Relaxed surfaces of InSb4Cd6I3 (I-4m2)

Miller indices refer to the conventional cell with roughly a = 4.7 Å, c = 47.7 Å. A slab's termination, or an adsorbate's site, needn't be the most stable one. Unless it was free, the lattice is the bulk crystal's, which may come from another functional.

A (001) slab (12 Cd, 6 I, 2 In and 8 Sb atoms), relaxed in r2SCAN+rVV10:
28
Lattice="6.7772 0 0 0 6.7772 0 0 0 36.6767" pbc="T T F"
I 1.694 1.694 7.036
Cd 3.07 0.317 9.122
Cd 0.318 3.072 9.122
Sb 5.083 1.694 10.358
Sb 1.694 5.083 10.362
Cd 3.493 3.491 11.669
Cd 6.673 6.675 11.669
I 1.694 1.694 13.515
I 5.083 5.083 13.651
Cd 3.316 0.051 15.482
Cd 0.072 3.338 15.482
Sb 5.083 1.694 16.749
Sb 1.694 5.083 16.801
In 6.744 0 18.338
In 3.422 3.389 18.338
Sb 1.694 1.694 19.876
Sb 5.083 5.083 19.927
Cd 0.072 3.439 21.195
Cd 3.316 6.726 21.195
I 5.083 1.694 23.026
I 1.694 5.083 23.162
Cd 6.673 0.103 25.007
Cd 3.493 3.286 25.007
Sb 1.694 1.694 26.315
Sb 5.083 5.083 26.318
Cd 0.318 3.705 27.555
Cd 3.07 6.46 27.555
I 1.694 5.083 29.64

A (001) slab (6 Cd, 3 I, 1 In and 4 Sb atoms), relaxed in r2SCAN+rVV10 with the first 8 atoms held:
14
Lattice="4.7922 0 0 0 4.7922 0 0 0 34.7783" pbc="T T F"
Sb 2.396 0 11.606
Cd 0 0 12.898
I 0 2.396 14.797
Cd 2.396 2.396 16.696
Sb 2.396 0 17.995
Cd 0 0 19.294
I 0 2.396 21.193
Cd 2.396 2.396 23.091
Cd 0 0 7.215
Sb 0 2.396 8.425
In 2.396 2.396 10.043
Sb 2.396 0 24.388
Cd 0 0 25.951
I 0 2.396 27.552
